Relaxed surfaces of BrBa2Gd2Co6B6 (I4/mmm)

Miller indices refer to the conventional cell with roughly a = 3.6 Å, c = 39.4 Å. A slab's termination, or an adsorbate's site, needn't be the most stable one. Unless it was free, the lattice is the bulk crystal's, which may come from another functional.

A (110) slab (60 B, 20 Ba, 10 Br, 60 Co and 20 Gd atoms), relaxed in r2SCAN with the first 46 atoms held:
170
Lattice="5.073 0 0 0 39.3769 0 0 0 28.4826" pbc="T T F"
Co 1.268 5.126 12.973
Co 3.805 5.126 12.973
Co 1.268 9.844 12.973
Co 3.805 9.844 12.973
Co 1.268 14.563 12.973
Co 3.805 14.563 12.973
Co 1.268 24.814 12.973
Co 3.805 24.814 12.973
Co 1.268 29.533 12.973
Co 3.805 29.533 12.973
Co 1.268 34.251 12.973
Co 3.805 34.251 12.973
Br 2.537 0 14.241
Ba 0 2.397 14.241
B 2.537 4.305 14.241
B 0 5.972 14.241
Gd 2.537 7.475 14.241
B 0 8.976 14.241
B 2.537 10.713 14.241
Gd 0 12.214 14.241
B 2.537 13.716 14.241
B 0 15.383 14.241
Ba 2.537 17.292 14.241
Br 0 19.688 14.241
Ba 2.537 22.085 14.241
B 0 23.993 14.241
B 2.537 25.661 14.241
Gd 0 27.163 14.241
B 2.537 28.664 14.241
B 0 30.401 14.241
Gd 2.537 31.902 14.241
B 0 33.405 14.241
B 2.537 35.072 14.241
Ba 0 36.98 14.241
Co 1.268 5.126 15.51
Co 3.805 5.126 15.51
Co 1.268 9.844 15.51
Co 3.805 9.844 15.51
Co 1.268 14.563 15.51
Co 3.805 14.563 15.51
Co 1.268 24.814 15.51
Co 3.805 24.814 15.51
Co 1.268 29.533 15.51
Co 3.805 29.533 15.51
Co 1.268 34.251 15.51
Co 3.805 34.251 15.51
Ba 2.537 24.333 7.502
Ba 0 34.732 7.502
Ba 0 3.18 7.94
Co 1.225 5.851 7.882
Co 3.848 5.851 7.882
Co 1.312 13.838 7.882
Co 3.762 13.838 7.882
Ba 2.537 16.508 7.94
Co 1.268 29.533 8.153
Co 3.805 29.533 8.153
Br 2.537 0.974 8.277
Br 0 18.714 8.277
B 2.537 4.96 8.999
Gd 2.537 7.846 9.04
Gd 0 11.843 9.04
B 0 14.728 8.999
B 0 24.421 9.122
Gd 0 27.222 9.149
Gd 2.537 31.843 9.149
B 2.537 34.644 9.122
B 0 6.747 9.283
B 2.537 12.941 9.283
B 2.537 28.218 9.314
B 0 30.847 9.314
B 2.537 26.421 9.531
B 0 32.645 9.531
B 0 8.607 9.56
B 2.537 11.082 9.56
Co 1.249 5.4 10.395
Co 3.824 5.4 10.395
Co 1.287 14.288 10.395
Co 3.786 14.288 10.395
Co 1.288 25.059 10.384
Co 3.785 25.059 10.384
Co 1.248 34.006 10.384
Co 3.825 34.006 10.384
Co 1.268 9.844 10.473
Co 3.805 9.844 10.473
Co 1.268 29.533 10.469
Co 3.805 29.533 10.469
Ba 0 22.107 11.028
Ba 2.537 36.958 11.028
Ba 2.537 2.51 11.223
Ba 0 17.179 11.223
Br 2.537 19.707 11.407
Br 0 39.358 11.407
B 0 4.468 11.591
B 2.537 15.221 11.591
B 2.537 24.13 11.633
B 0 34.936 11.633
B 2.537 6.005 11.729
B 2.537 8.98 11.731
B 0 10.708 11.731
B 0 13.683 11.729
B 0 25.724 11.747
B 0 28.674 11.703
B 2.537 30.392 11.703
B 2.537 33.341 11.747
Gd 0 7.479 11.879
Gd 2.537 12.209 11.879
Gd 2.537 27.246 11.908
Gd 0 31.819 11.908
Gd 0 7.558 16.574
Gd 2.537 12.131 16.574
Gd 2.537 27.168 16.604
Gd 0 31.897 16.604
B 2.537 6.036 16.735
B 0 13.652 16.735
B 0 4.441 16.85
B 2.537 8.985 16.779
B 0 10.704 16.779
B 2.537 15.247 16.85
B 0 25.694 16.754
B 0 28.669 16.751
B 2.537 30.397 16.751
B 2.537 33.372 16.754
B 2.537 24.157 16.891
B 0 34.909 16.891
Br 0 0.018 17.076
Br 2.537 19.67 17.076
Ba 0 22.198 17.26
Ba 2.537 36.867 17.26
Ba 2.537 2.419 17.455
Ba 0 17.269 17.455
Co 1.268 9.844 18.014
Co 3.805 9.844 18.014
Co 1.268 29.533 18.01
Co 3.805 29.533 18.01
Co 1.248 5.371 18.098
Co 3.825 5.371 18.098
Co 1.288 14.317 18.098
Co 3.785 14.317 18.098
Co 1.287 25.089 18.088
Co 3.786 25.089 18.088
Co 1.249 33.977 18.088
Co 3.824 33.977 18.088
B 2.537 28.296 18.923
B 0 30.77 18.923
B 0 6.733 18.952
B 2.537 12.956 18.952
B 0 8.531 19.168
B 2.537 11.158 19.168
B 2.537 26.436 19.199
B 0 32.629 19.199
Gd 2.537 7.534 19.333
Gd 0 12.155 19.333
B 2.537 4.733 19.36
B 0 14.956 19.36
Gd 0 27.535 19.443
Gd 2.537 31.531 19.443
B 0 24.649 19.484
B 2.537 34.416 19.484
Br 0 20.664 20.206
Br 2.537 38.401 20.206
Co 1.268 9.844 20.33
Co 3.805 9.844 20.33
Ba 2.537 22.87 20.543
Ba 0 36.195 20.543
Co 1.312 25.54 20.601
Co 3.761 25.54 20.601
Co 1.225 33.525 20.601
Co 3.848 33.525 20.601
Ba 0 4.646 20.981
Ba 2.537 15.042 20.981

A (113) slab (60 B, 20 Ba, 10 Br, 60 Co and 20 Gd atoms, net moment 1.9 μB), relaxed in r2SCAN with the first 72 atoms held:
170
Lattice="5.073 0 0 2.5365 40.1054 0 0 0 29.5269" pbc="T T F"
B 2.537 13.467 12.206
Gd 2.537 27.151 12.267
Co 3.805 34.351 12.366
Co 6.341 34.351 12.366
Ba 2.537 1.872 12.548
B 5.073 15.104 12.522
B 5.073 28.625 12.551
Co 1.268 9.425 12.716
Co 3.805 9.425 12.716
B 5.073 3.746 12.91
Ba 2.537 16.977 12.884
B 2.537 30.33 12.881
Co 3.805 24.604 13.066
Co 6.341 24.604 13.066
B 2.537 5.383 13.227
Gd 5.073 31.804 13.166
Br 5.073 19.331 13.339
Gd 5.073 6.858 13.512
B 2.537 33.279 13.451
Co 1.268 14.057 13.611
Co 3.805 14.057 13.611
B 2.537 8.331 13.797
Ba 2.537 21.684 13.793
B 5.073 34.916 13.767
Co 3.805 29.237 13.961
Co 6.341 29.237 13.961
B 5.073 10.037 14.126
Ba 2.537 36.79 14.129
B 5.073 23.558 14.156
Co 1.268 4.311 14.311
Co 3.805 4.311 14.311
Gd 2.537 11.511 14.411
B 2.537 25.195 14.472
Br 5.073 39.143 14.584
B 5.073 12.986 14.696
Gd 5.073 26.67 14.757
Co 3.805 33.87 14.857
Co 6.341 33.87 14.857
Ba 5.073 1.391 15.039
B 2.537 14.623 15.012
B 2.537 28.143 15.042
Co 1.268 8.943 15.207
Co 3.805 8.943 15.207
B 2.537 3.264 15.401
Ba 5.073 16.496 15.374
B 5.073 29.849 15.371
Co 3.805 24.123 15.556
Co 6.341 24.123 15.556
B 5.073 4.901 15.717
Gd 2.537 31.323 15.656
Br 2.537 18.85 15.829
B 5.073 32.798 15.941
Gd 2.537 6.376 16.002
Co 1.268 13.576 16.102
Co 3.805 13.576 16.102
B 5.073 7.85 16.287
Ba 5.073 21.203 16.284
B 2.537 34.435 16.258
Co 3.805 28.756 16.452
Co 6.341 28.756 16.452
B 2.537 9.556 16.617
B 2.537 23.076 16.646
Ba 5.073 36.308 16.62
Co 1.268 3.829 16.802
Co 3.805 3.829 16.802
Gd 5.073 11.029 16.901
B 5.073 24.713 16.962
Br 2.537 38.662 17.074
B 2.537 12.504 17.186
Gd 2.537 26.188 17.247
Co 3.805 33.388 17.347
Co 6.341 33.388 17.347
Ba 2.537 35.785 7.075
Gd 5.073 32.524 8.172
B 2.537 31.69 8.361
Co 1.22 14.686 8.633
Co 3.853 14.686 8.633
B 5.073 35.35 8.605
B 2.537 33.375 8.676
Co 3.704 30.238 9.129
Co 6.442 30.238 9.129
Br 2.537 0.567 9.211
Ba 5.073 2.799 9.284
Co 1.28 5.514 9.32
Co 3.793 5.514 9.32
Gd 2.537 12.404 9.257
Gd 5.073 27.711 9.512
B 5.073 11.568 9.561
Ba 5.073 17.239 9.551
B 5.073 13.448 9.764
B 2.537 26.771 9.773
Co 3.799 34.563 9.77
Co 6.348 34.563 9.77
B 2.537 15.299 9.932
B 2.537 28.73 10.019
Co 1.2 10.205 10.327
Co 3.873 10.205 10.327
Br 2.537 19.864 10.273
B 2.537 4.529 10.389
Ba 5.073 22.784 10.361
B 5.073 30.722 10.421
Co 3.735 25.441 10.605
Co 6.411 25.441 10.605
B 5.073 5.791 10.739
Gd 2.537 7.503 10.819
Gd 2.537 32.17 10.921
Ba 5.073 37.399 10.86
B 5.073 33.67 10.997
Co 1.251 14.46 11.128
Co 3.822 14.46 11.128
B 2.537 35.239 11.152
B 5.073 9.005 11.274
Co 3.788 29.617 11.474
Co 6.358 29.617 11.474
B 2.537 24.265 11.593
B 2.537 10.525 11.652
Co 1.267 4.808 11.839
Co 3.806 4.808 11.839
Br 2.537 39.54 11.89
B 5.073 25.676 11.969
Gd 5.073 11.995 12.067
B 5.073 27.629 17.514
B 5.073 13.971 17.562
Co 1.245 8.558 17.703
Co 3.828 8.558 17.703
B 2.537 29.246 17.867
B 5.073 2.914 17.997
Co 3.804 23.669 18.047
Co 6.342 23.669 18.047
B 2.537 4.488 18.172
Gd 5.073 6.001 18.249
Ba 2.537 0.77 18.255
Gd 5.073 30.761 18.338
Ba 2.537 15.826 18.401
B 2.537 32.414 18.452
Co 1.254 12.867 18.667
Co 3.819 12.867 18.667
B 2.537 7.467 18.76
Br 5.073 18.255 18.78
B 5.073 33.704 18.79
Co 3.771 28.117 18.86
Co 6.375 28.117 18.86
B 5.073 9.55 19.146
B 5.073 22.677 19.147
B 5.073 11.361 19.336
Co 1.26 3.586 19.385
Co 3.813 3.586 19.385
B 2.537 24.419 19.378
Gd 2.537 10.459 19.58
Ba 2.537 20.758 19.586
B 2.537 27.009 19.746
Gd 5.073 25.791 19.89
Co 3.816 32.73 19.87
Co 6.33 32.73 19.87
Ba 2.537 35.43 19.863
Br 5.073 37.703 19.906
B 2.537 13.262 20.022
Co 1.147 7.944 20.062
Co 3.926 7.944 20.062
B 2.537 2.787 20.54
B 5.073 4.762 20.483
Co 3.807 23.358 20.485
Co 6.339 23.358 20.485
B 5.073 6.426 20.823
Gd 2.537 5.597 20.987
Ba 5.073 13.095 21.626
B 2.537 23.058 21.759
Ba 5.073 2.335 22.069
Br 2.537 19.702 22.785
Ba 5.073 21.87 23.042

A (114) slab (60 B, 20 Ba, 10 Br, 60 Co and 20 Gd atoms, net moment 0.8 μB), relaxed in r2SCAN with the first 60 atoms held:
170
Lattice="5.073 0 0 0 40.663 0 0 0 28.0815" pbc="T T F"
B 0 4.518 11.846
B 2.537 24.849 11.846
Gd 2.537 5.972 12.221
Ba 0 16.112 12.215
Gd 0 26.304 12.221
Ba 2.537 36.443 12.215
B 0 7.426 12.596
B 2.537 27.757 12.596
Co 1.268 13.153 12.762
Co 3.805 13.153 12.762
Br 2.537 18.433 12.813
Co 1.268 33.484 12.762
Co 3.805 33.484 12.762
Br 0 38.764 12.813
Co 1.268 3.381 12.863
Co 3.805 3.381 12.863
Co 1.268 23.713 12.863
Co 3.805 23.713 12.863
B 2.537 9.108 13.029
B 0 29.44 13.029
Ba 2.537 0.422 13.411
Gd 0 10.562 13.404
Ba 0 20.754 13.411
Gd 2.537 30.893 13.404
B 2.537 12.016 13.779
B 0 32.348 13.779
B 0 2.27 13.887
B 2.537 22.602 13.887
Co 1.268 7.951 14.041
Co 3.805 7.951 14.041
Co 1.268 28.282 14.041
Co 3.805 28.282 14.041
B 0 13.631 14.195
B 2.537 33.963 14.195
B 2.537 3.885 14.303
B 0 24.216 14.303
Gd 0 5.34 14.678
Ba 2.537 15.479 14.671
Gd 2.537 25.671 14.678
Ba 0 35.81 14.671
B 2.537 6.793 15.052
B 0 27.125 15.052
Co 1.268 12.52 15.218
Co 3.805 12.52 15.218
Co 1.268 32.851 15.218
Co 3.805 32.851 15.218
Co 1.268 2.749 15.32
Co 3.805 2.749 15.32
Br 0 17.8 15.269
Co 1.268 23.08 15.32
Co 3.805 23.08 15.32
Br 2.537 38.131 15.269
B 0 8.475 15.486
B 2.537 28.807 15.486
Gd 2.537 9.929 15.86
Ba 2.537 20.121 15.867
Gd 0 30.26 15.86
Ba 0 40.452 15.867
B 0 11.384 16.235
B 2.537 31.715 16.235
Br 0 0.182 7.324
Ba 2.537 2.338 7.483
Ba 0 22.73 7.677
Co 1.256 4.942 7.961
Co 3.817 4.942 7.961
Ba 2.537 15.48 8.026
Co 1.287 25.257 7.952
Co 3.786 25.257 7.952
Gd 0 11.866 8.437
Gd 2.537 32.208 8.441
B 2.537 10.973 8.581
B 0 31.319 8.581
Ba 0 36.585 8.807
B 0 3.863 8.942
B 2.537 24.118 8.923
B 2.537 12.631 9.047
B 0 32.99 9.07
Co 1.323 9.489 9.256
Co 3.75 9.489 9.256
B 0 14.636 9.283
Co 1.214 29.842 9.257
Co 3.859 29.842 9.257
B 2.537 5.098 9.406
Br 0 19.686 9.402
B 0 25.466 9.395
B 2.537 35.018 9.366
Gd 0 6.737 9.623
Gd 2.537 27.089 9.61
Br 2.537 39.22 10.032
B 2.537 8.213 10.133
B 0 28.563 10.126
Co 1.271 13.66 10.269
Co 3.802 13.66 10.269
Co 1.261 33.994 10.271
Co 3.812 33.994 10.271
Co 1.269 4.02 10.418
Co 3.804 4.02 10.418
Co 1.27 24.386 10.412
Co 3.803 24.386 10.412
Ba 0 0.987 10.56
B 0 9.798 10.632
B 2.537 30.15 10.631
Ba 2.537 21.439 10.709
Gd 2.537 11.134 11.16
Gd 0 31.451 11.172
B 2.537 2.902 11.426
B 0 12.588 11.357
B 0 23.301 11.427
B 2.537 32.901 11.356
Co 1.268 8.57 11.591
Co 3.805 8.57 11.591
Co 1.27 28.905 11.592
Co 3.803 28.905 11.592
B 2.537 14.202 11.693
B 0 34.579 11.695
B 2.537 1.699 16.389
B 0 21.985 16.386
Co 1.268 7.331 16.49
Co 3.805 7.331 16.49
Co 1.27 27.659 16.489
Co 3.803 27.659 16.489
B 0 3.314 16.725
B 2.537 12.999 16.655
B 2.537 23.663 16.726
B 0 33.263 16.655
Gd 2.537 4.767 16.921
Gd 0 25.113 16.909
B 0 6.103 17.45
Ba 2.537 35.125 17.373
Ba 0 14.914 17.522
B 2.537 26.415 17.451
Co 1.269 11.881 17.664
Co 3.804 11.881 17.664
Co 1.27 32.178 17.67
Co 3.803 32.178 17.67
Co 1.271 2.241 17.813
Co 3.802 2.241 17.813
Co 1.261 22.57 17.81
Co 3.812 22.57 17.81
B 2.537 7.688 17.949
Br 2.537 17.344 18.049
B 0 28.001 17.956
Gd 0 9.164 18.459
Gd 2.537 29.475 18.471
B 2.537 10.803 18.676
B 2.537 21.547 18.715
B 0 31.098 18.686
Br 0 36.878 18.68
B 0 1.265 18.799
Co 1.323 6.412 18.826
Co 3.75 6.412 18.826
Co 1.214 26.722 18.825
Co 3.859 26.722 18.825
B 2.537 3.271 19.034
B 0 23.575 19.011
B 0 12.038 19.14
B 2.537 32.447 19.158
Ba 0 19.979 19.274
B 2.537 4.929 19.501
B 0 25.245 19.5
Gd 0 4.035 19.645
Gd 2.537 24.356 19.64
Ba 2.537 0.421 20.056
Co 1.256 10.959 20.12
Co 3.817 10.959 20.12
Co 1.287 31.307 20.129
Co 3.786 31.307 20.129
Ba 0 33.834 20.405
Ba 2.537 13.563 20.598
Br 0 15.719 20.757

A (111) slab (60 B, 20 Ba, 10 Br, 60 Co and 20 Gd atoms, net moment 0.1 μB), relaxed in r2SCAN with the first 68 atoms held:
170
Lattice="5.073 0 0 2.5365 39.4585 0 0 0 29.3629" pbc="T T F"
Ba 2.537 2.229 12.181
B 5.073 4.133 12.303
B 2.537 5.797 12.41
Co 3.805 24.681 12.356
Co 6.341 24.681 12.356
Gd 5.073 7.296 12.507
B 2.537 8.794 12.603
B 5.073 10.528 12.715
Co 3.805 29.39 12.659
Co 6.341 29.39 12.659
Gd 2.537 12.025 12.812
B 5.073 13.525 12.908
B 2.537 15.189 13.015
Co 3.805 34.099 12.963
Co 6.341 34.099 12.963
Ba 5.073 17.093 13.138
Br 2.537 19.485 13.292
Ba 5.073 21.877 13.446
Co 1.268 4.871 13.622
Co 3.805 4.871 13.622
B 2.537 23.781 13.569
B 5.073 25.445 13.676
Gd 2.537 26.944 13.773
Co 1.268 9.579 13.925
Co 3.805 9.579 13.925
B 5.073 28.442 13.869
B 2.537 30.175 13.981
Gd 5.073 31.673 14.077
Co 1.268 14.288 14.228
Co 3.805 14.288 14.228
B 2.537 33.172 14.174
B 5.073 34.836 14.281
Ba 2.537 36.74 14.404
Br 5.073 39.132 14.558
Ba 5.073 2.066 14.712
B 2.537 3.97 14.834
B 5.073 5.634 14.942
Co 3.805 24.518 14.887
Co 6.341 24.518 14.887
Gd 2.537 7.133 15.038
B 5.073 8.631 15.135
B 2.537 10.365 15.246
Co 3.805 29.227 15.191
Co 6.341 29.227 15.191
Gd 5.073 11.862 15.343
B 2.537 13.362 15.439
B 5.073 15.025 15.547
Co 3.805 33.936 15.494
Co 6.341 33.936 15.494
Ba 2.537 16.93 15.669
Br 5.073 19.322 15.823
Ba 2.537 21.714 15.977
B 5.073 23.618 16.1
Co 1.268 4.708 16.153
Co 3.805 4.708 16.153
B 2.537 25.282 16.207
Gd 5.073 26.781 16.304
B 2.537 28.279 16.4
Co 1.268 9.416 16.456
Co 3.805 9.416 16.456
B 5.073 30.012 16.512
Gd 2.537 31.51 16.608
B 5.073 33.009 16.705
Co 1.268 14.125 16.759
Co 3.805 14.125 16.759
B 2.537 34.673 16.812
Ba 5.073 36.577 16.935
Br 2.537 38.969 17.089
Co 3.762 33.811 7.829
Co 6.384 33.811 7.829
Ba 2.537 36.455 8.023
Ba 5.073 4.056 8.35
Br 5.073 38.58 8.489
Gd 5.073 31.708 8.785
Co 1.22 9.59 8.966
Co 3.853 9.59 8.966
B 5.073 34.596 9.011
Co 1.251 14.414 9.115
Co 3.822 14.414 9.115
B 2.537 32.851 9.171
B 2.537 31.002 9.257
Ba 2.537 17.002 9.769
Co 3.819 24.998 9.778
Co 6.327 24.998 9.778
B 2.537 4.431 9.857
Gd 2.537 7.372 9.902
B 5.073 8.362 10.111
Ba 2.537 22.363 10.12
B 5.073 6.471 10.194
B 2.537 10.432 10.159
Gd 5.073 12.127 10.154
Br 5.073 19.653 10.227
Co 3.732 29.769 10.202
Co 6.415 29.769 10.202
B 2.537 13.76 10.406
B 5.073 15.139 10.398
Co 3.789 34.069 10.376
Co 6.357 34.069 10.376
B 5.073 24.144 10.973
Gd 5.073 27.201 11.015
Co 1.246 5.121 11.06
Co 3.827 5.121 11.06
B 2.537 25.507 11.137
B 2.537 28.721 11.313
Co 1.244 9.655 11.401
Co 3.83 9.655 11.401
B 5.073 30.291 11.449
Ba 5.073 36.856 11.373
Co 1.269 14.445 11.714
Co 3.804 14.445 11.714
Gd 2.537 31.829 11.687
B 5.073 33.371 11.654
B 2.537 34.874 11.656
Br 2.537 39.24 11.748
B 2.537 5.497 17.45
Gd 5.073 7.003 17.408
Co 3.8 24.345 17.441
Co 6.346 24.345 17.441
B 5.073 3.979 17.496
Gd 2.537 11.683 17.629
Ba 2.537 2.013 17.737
B 2.537 8.506 17.659
B 5.073 10.219 17.749
Co 3.778 29.192 17.721
Co 6.369 29.192 17.721
B 5.073 13.135 17.924
Co 3.782 33.656 18.061
Co 6.364 33.656 18.061
B 2.537 14.654 18.171
Gd 2.537 26.734 18.579
Br 2.537 19.038 18.738
B 5.073 25.221 18.672
Co 1.249 4.84 18.752
Co 3.824 4.84 18.752
B 2.537 23.585 18.761
Ba 5.073 16.564 18.869
B 5.073 28.256 18.911
Co 1.259 9.278 18.96
Co 3.815 9.278 18.96
B 2.537 30.4 19.022
B 2.537 32.276 18.958
Ba 5.073 21.572 19.178
Co 1.28 13.633 19.342
Co 3.793 13.633 19.342
Gd 5.073 31.386 19.291
B 5.073 34.319 19.27
B 5.073 8 19.79
B 5.073 6.118 19.952
B 2.537 10.484 19.973
Co 3.792 24.523 20.005
Co 6.354 24.523 20.005
B 2.537 4.334 20.124
B 2.537 12.188 20.125
Co 3.685 28.911 20.134
Co 6.461 28.911 20.134
Gd 2.537 7.222 20.275
Gd 5.073 11.291 20.488
Br 2.537 0.342 20.6
B 5.073 14.103 20.665
Ba 2.537 34.675 20.773
B 2.537 25.8 20.976
Ba 5.073 2.507 21.086
B 2.537 27.496 21.089
B 5.073 23.961 21.235
Co 1.227 5.152 21.293
Co 3.846 5.152 21.293
Gd 5.073 26.718 21.387
Ba 2.537 14.126 22.271
Br 5.073 20.508 22.282
Ba 2.537 22.88 22.488
